Relaxed structures from a DFT study of the aqueous equilibrium [Ru(H2O)6]³⁺ ⇌ [Ru(OH)(H2O)5]²⁺ + H⁺

They can include metastable forms and fragments. Learned potentials proposed many of the starting structures.

A dissolved species (12 H, 6 O and 1 Ru atoms, charge +3, doublet), relaxed in B3LYP-D4 in a continuum of water:
19
pbc="F F F"
Ru -0.076 0.02 0.025
O 1.292 -0.814 -1.212
O -1.546 -0.434 -1.298
O 1.354 0.476 1.385
O 0.181 1.888 -0.871
O -1.48 0.859 1.223
O -0.305 -1.829 0.967
H 1.947 -0.227 -1.632
H 1.755 -1.616 -0.908
H -1.562 0.033 -2.154
H -1.732 -1.375 -1.468
H 1.83 -0.261 1.81
H 2.004 1.168 1.164
H -0.095 1.927 -1.805
H 1.097 2.218 -0.853
H -1.448 1.826 1.345
H -1.657 0.45 2.09
H -0.719 -2.513 0.41
H -0.839 -1.796 1.782

A dissolved species (12 H, 6 O and 1 Ru atoms, charge +3, doublet), relaxed in B3LYP-D4 in a continuum of water:
19
pbc="F F F"
Ru 0.052 -0.027 0.034
O 0.678 -1.94 0.267
O -1.493 -0.702 -1.088
O -0.583 1.882 -0.198
O 1.6 0.654 1.149
O 1.272 0.117 -1.655
O -1.075 -0.228 1.78
H 1.538 -2.191 -0.118
H -1.956 -0.622 1.646
H -1.446 2.121 0.189
H -2.398 -0.581 -0.745
H 1.272 0.993 -2.082
H 2.501 0.546 0.792
H -1.498 -0.472 -2.036
H 0.621 -2.332 1.158
H 1.621 0.423 2.096
H 1.058 -0.522 -2.359
H -1.228 0.607 2.259
H -0.536 2.275 -1.089

A dissolved species (12 H, 6 O and 1 Ru atoms, charge +3, doublet), relaxed in B3LYP-D4 in a continuum of water:
19
pbc="F F F"
Ru -0.016 0.019 0.001
O -0.672 -0.765 1.823
O 0.081 1.842 0.881
O -0.121 -1.808 -0.865
O 1.895 -0.382 0.543
O 0.629 0.818 -1.817
O -1.922 0.431 -0.551
H 0.829 1.771 -1.792
H 2.601 0.158 0.142
H -2.642 -0.108 -0.173
H -0.346 -1.664 2.006
H 0.128 1.869 1.854
H -0.203 -1.856 -1.836
H -2.098 0.54 -1.504
H 2.092 -0.477 1.493
H 0.717 2.493 0.53
H -1.641 -0.811 1.922
H -0.736 -2.459 -0.478
H 1.425 0.389 -2.18

A dissolved species (12 H, 6 O and 1 Ru atoms, charge +3, doublet), relaxed in B3LYP-D4 in a continuum of water:
19
pbc="F F F"
Ru 0.001 0 0
O -1.699 -1.032 -0.423
O 0.377 0.045 -2.049
O 1.004 -1.747 0.207
O -1.003 1.748 -0.203
O -0.378 -0.042 2.049
O 1.703 1.031 0.42
H -2.371 -1.11 0.279
H -2.161 -0.812 -1.253
H 0.373 -0.83 -2.478
H 1.224 0.458 -2.297
H 0.869 -2.434 -0.471
H 0.988 -2.178 1.082
H -0.988 2.18 -1.077
H -0.868 2.434 0.476
H -0.387 0.835 2.473
H -1.222 -0.463 2.295
H 2.377 1.101 -0.281
H 2.163 0.816 1.252

A dissolved species (12 H, 6 O and 1 Ru atoms, charge +3, doublet), relaxed in B3LYP-D4 in a continuum of water:
19
pbc="F F F"
Ru 0 0 0
O -0.684 0.76 -1.749
O -1.895 -0.807 0.344
O -0.572 1.669 0.996
O 1.895 0.807 -0.343
O 0.685 -0.759 1.749
O 0.571 -1.669 -0.996
H -0.236 1.545 -2.114
H 1.647 -0.886 1.845
H -1.528 1.844 1.077
H -2.108 -1.573 -0.218
H 0.126 -2.509 -0.778
H 2.043 1.103 -1.26
H 0.239 -1.546 2.113
H 1.526 -1.846 -1.076
H -2.042 -1.103 1.261
H -0.128 2.509 0.777
H -1.646 0.888 -1.846
H 2.107 1.574 0.219

A dissolved species (12 H, 6 O and 1 Ru atoms, charge +3, doublet), relaxed in B3LYP-D4 in a continuum of water:
19
pbc="F F F"
Ru -0.013 -0.013 0.001
O -1.486 1.284 -0.71
O -1.323 -0.66 1.404
O 0.642 1.452 1.239
O 1.292 0.639 -1.406
O -0.661 -1.484 -1.235
O 1.45 -1.323 0.715
H -2.087 0.885 -1.365
H -1.141 2.095 -1.125
H -2.077 -0.079 1.615
H -0.965 -1.004 2.244
H 0.023 2.173 1.459
H 1.095 1.184 2.059
H 2.038 0.057 -1.644
H 0.923 1.007 -2.23
H -0.041 -2.212 -1.427
H -1.092 -1.228 -2.071
H 1.161 -1.893 1.451
H 2.261 -0.882 1.026

A dissolved species (12 H, 6 O and 1 Ru atoms, charge +3, doublet), relaxed in B3LYP-D4 in a continuum of water:
19
pbc="F F F"
Ru 0 0 0
O -1.912 -0.221 -0.638
O -0.63 -0.178 1.921
O 0.63 0.176 -1.921
O 1.911 0.221 0.64
O 0.315 -2.061 -0.077
O -0.317 2.061 0.075
H -0.496 -2.598 -0.008
H 2.58 -0.391 0.28
H 0.45 -0.566 -2.528
H -0.447 0.563 2.528
H 0.491 2.599 -0.004
H -2.58 0.393 -0.279
H 0.42 1.004 -2.391
H 2.295 1.117 0.639
H 0.767 -2.371 -0.883
H -0.762 2.372 0.885
H -2.296 -1.117 -0.629
H -0.418 -1.006 2.39

A dissolved species (12 H, 6 O and 1 Ru atoms, charge +3, doublet), relaxed in B3LYP-D4 in a continuum of water:
19
pbc="F F F"
Ru 0.13 -0.105 0.014
O 0.108 1.385 -1.397
O 0.865 -1.384 -1.403
O -1.767 -0.715 -0.462
O 0.226 -1.611 1.402
O 2.045 0.44 0.494
O -0.554 1.152 1.479
H 0.096 2.298 -1.058
H -0.581 1.326 -2.084
H 1.218 -0.978 -2.215
H 0.278 -2.113 -1.676
H -2.453 -0.573 0.216
H -2.131 -0.397 -1.308
H 0.232 -1.335 2.337
H -0.438 -2.32 1.317
H 2.17 0.845 1.372
H 2.508 1.006 -0.151
H -1.445 0.97 1.829
H -0.507 2.108 1.294

A dissolved species with 12 outer waters (36 H, 18 O and 1 Ru atoms, charge +3, doublet), relaxed in B3LYP-D4 in a continuum of water:
55
pbc="F F F"
Ru 0.42 0.965 0.215
O -1.59 0.803 0.292
O 0.349 1.019 -1.889
O 0.701 -1.036 0.194
O 0.201 3.002 0.273
O 0.562 0.966 2.32
O 2.436 1.255 0.121
H -2.056 0.882 1.173
H -2.095 0.177 -0.311
H -0.178 0.289 -2.322
H 1.269 0.935 -2.257
H 0.842 -1.523 -0.667
H 0.163 -1.634 0.796
H -0.205 3.384 -0.56
H -0.301 3.307 1.072
H 0.21 1.819 2.673
H 0.018 0.263 2.784
H 2.864 0.979 -0.731
H 2.951 0.947 0.923
O 3.479 -1.888 -3.154
H 4.267 -2.293 -2.757
H 3.555 -2.063 -4.107
O -2.698 1.122 2.677
H -3.653 1.003 2.797
H -2.254 0.387 3.164
O -0.92 3.222 2.689
H -0.981 3.937 3.339
H -1.722 2.661 2.797
O -0.988 -0.789 3.561
H -0.74 -1.071 4.454
H -0.941 -1.592 2.979
O -2.947 -3.146 0.274
H -3.756 -3.156 0.81
H -3.018 -2.34 -0.292
O 1.068 -2.486 -2.014
H 0.99 -3.436 -1.838
H 1.952 -2.352 -2.437
O -2.888 -0.868 -1.257
H -2.265 -0.981 -2.02
H -3.714 -0.519 -1.628
O -0.913 -1.015 -3.057
H -0.227 -1.691 -2.822
H -0.995 -1.013 -4.023
O -0.667 3.613 -2.138
H -1.629 3.659 -2.252
H -0.424 2.685 -2.344
O 2.969 0.699 -2.422
H 3.222 -0.206 -2.727
H 3.492 1.324 -2.947
O 3.35 0.59 2.491
H 2.402 0.625 2.742
H 3.618 -0.332 2.629
O -0.73 -2.673 1.678
H -0.285 -3.513 1.868
H -1.571 -2.901 1.187

A dissolved species with 12 outer waters (36 H, 18 O and 1 Ru atoms, charge +3, doublet), relaxed in B3LYP-D4 in a continuum of water:
55
pbc="F F F"
Ru -0.493 -0.065 -0.338
O -2.425 -0.238 -1.023
O 0.176 -0.798 -2.193
O -0.594 -1.967 0.396
O -0.466 1.843 -1.021
O -1.238 0.658 1.482
O 1.426 0.018 0.307
H -3.057 0.372 -0.562
H -2.502 -0.109 -2.006
H 0.482 -1.737 -2.125
H 0.908 -0.265 -2.613
H -0.169 -2.641 -0.191
H -0.256 -2.1 1.339
H -0.422 2.009 -2.004
H 0.143 2.488 -0.554
H -0.624 1.338 1.92
H -2.102 1.112 1.32
H 2.075 0.598 -0.188
H 1.619 0.065 1.287
O 0.82 -4.678 3.857
H 0.381 -5.399 3.377
H 1.766 -4.886 3.794
O 1.31 3.366 0.193
H 2.087 2.928 -0.229
H 1.377 4.311 -0.013
O 0.67 -3.376 -1.545
H 0.234 -4.093 -2.034
H 1.572 -3.688 -1.372
O 0.429 2.305 2.613
H 0.839 2.751 1.839
H 1.064 1.604 2.875
O -3.676 1.496 0.617
H -4.47 1.26 1.123
H -3.822 2.406 0.312
O 3.022 1.639 -1.033
H 2.751 1.432 -1.963
H 3.984 1.524 -0.989
O 0.211 -2.194 2.879
H 0.424 -3.095 3.227
H -0.606 -1.885 3.341
O -0.457 2.196 -3.66
H -1.149 1.531 -3.886
H -0.75 3.045 -4.025
O 1.898 0.876 -3.371
H 2.38 0.611 -4.169
H 1.167 1.47 -3.666
O -2.086 -0.964 3.648
H -2.063 -0.426 4.455
H -1.86 -0.343 2.922
O -2.061 -0.026 -3.664
H -1.262 -0.562 -3.478
H -2.562 -0.5 -4.345
O 1.857 -0.06 2.915
H 2.766 -0.259 3.187
H 1.335 -0.896 3.037

A dissolved species with 12 outer waters (36 H, 18 O and 1 Ru atoms, charge +3, doublet), relaxed in B3LYP-D4 in a continuum of water:
55
pbc="F F F"
Ru -0.568 0.115 0.106
O -2.27 -0.944 -0.216
O -0.092 -0.128 -1.947
O 0.42 -1.631 0.566
O -1.546 1.815 -0.403
O -0.973 0.413 2.139
O 1.093 1.228 0.4
H -3.036 -0.798 0.425
H -2.606 -0.841 -1.152
H 0.229 -1.053 -2.099
H 0.72 0.42 -2.138
H 0.683 -2.132 -0.259
H -0.04 -2.275 1.179
H -1.113 2.386 -1.115
H -1.812 2.378 0.368
H -1.447 1.267 2.284
H -1.504 -0.292 2.603
H 1.702 1.257 -0.393
H 1.622 1.138 1.254
O 2.246 1.105 -1.934
H 2.956 0.43 -1.996
H 2.488 1.935 -2.4
O 1.199 -2.483 -1.811
H 1.159 -3.364 -2.213
H 2.141 -2.179 -1.852
O -2.176 2.864 1.99
H -3.114 2.988 2.209
H -1.72 3.646 2.34
O -4.181 -0.574 1.536
H -3.709 -0.966 2.307
H -4.959 -1.134 1.393
O -2.777 -0.429 -2.769
H -2.937 -1.171 -3.373
H -1.825 -0.224 -2.859
O 3.208 -1.393 1.194
H 2.248 -1.57 1.094
H 3.573 -2.18 1.628
O -0.528 3.306 -2.294
H 0.433 3.394 -2.49
H -0.935 3.059 -3.139
O -0.798 -3.398 2.142
H -1.28 -4.055 1.612
H -0.184 -3.914 2.69
O 2.2 3.615 -2.966
H 2.326 3.814 -3.908
H 2.67 4.322 -2.495
O 3.62 -1.25 -1.558
H 4.473 -1.598 -1.86
H 3.638 -1.303 -0.573
O 2.608 0.934 2.513
H 2.963 0.061 2.223
H 2.113 0.753 3.327
O -2.37 -1.515 3.344
H -2.368 -1.545 4.313
H -1.864 -2.304 3.035
